Computed properties of Ca4As2S (P3m1)

This crystal was built from Mg4As2Se (P-6m2; itself a randomly generated crystal) by replacing Se by S, then rearranging the As and S atoms into a pattern of space group P3m1, then replacing Mg by Ca.

Our DFT code relaxed the cell in PBEsol, with our DFT code's soft PAW datasets, plane waves to 420 eV, Gaussian smearing of 0.1 eV. That geometry also served for LAK (VASP). A copy was also relaxed with the machine-learned potential SevenNet-0.

Computing times, on virtual CPUs of a shared Intel Xeon (Granite Rapids) server
Method | k-points | One run
PBEsol (our DFT code) | 9×9×3 | 47 s on 1 CPU
LAK (VASP) | 9×9×3 | not given
HSE06 (VASP) | 5×5×2 | not given
SevenNet-0 | n/a | under 1 s on 1 CPU
One run is the wall time to compute the 7-atom cell from scratch, at fixed geometry with those k-points, plus any analysis of its bands, orbitals and charges, which differs between methods.

A machine-learned potential finds that this structure, once disturbed, distorts and gains at least 278 meV per atom. The density of states is a broadened average over interpolated bands, and can be 20% or more from the value at the Fermi level itself. The orbitals' densities at the program's own Fermi level add up to more than the PBEsol density of states. Two such values in three are over 10% too low, and some by half. The formation energy's elemental references include the S8 molecule.

Property | PBEsol | SevenNet-0 | LAK
Formation energy (eV/atom) | −1.008 | −1.107 | n/a
Volume per atom (Å³) | 35.32 | 36.73 | n/a
Bulk modulus (GPa) | n/a | 30 | n/a
Density of states at E_F (states/eV per atom) | 0.54 | n/a | 0.48
Highest phonon at Γ (cm⁻¹) | 308 | 287 | n/a

It has no band gap in PBEsol, and the states at the Fermi level are mainly As p.

At 0 K, PBEsol finds it unstable, with imaginary vibration at the zone centre (down to 65i cm⁻¹).

The crystal is trigonal (P3m1). Its primitive cell in POSCAR format:
Ca4As2S
1.0
4.8599 0 0
-2.4299 4.2088 0
0 0 12.0871
Ca As S
4 2 1
Direct
0.6667 0.3333 0.267
0.6667 0.3333 0.7301
0.3333 0.6667 0.4833
0.3333 0.6667 0.0043
0.3333 0.6667 0.225
0.6667 0.3333 0.5048
0.3333 0.6667 0.7854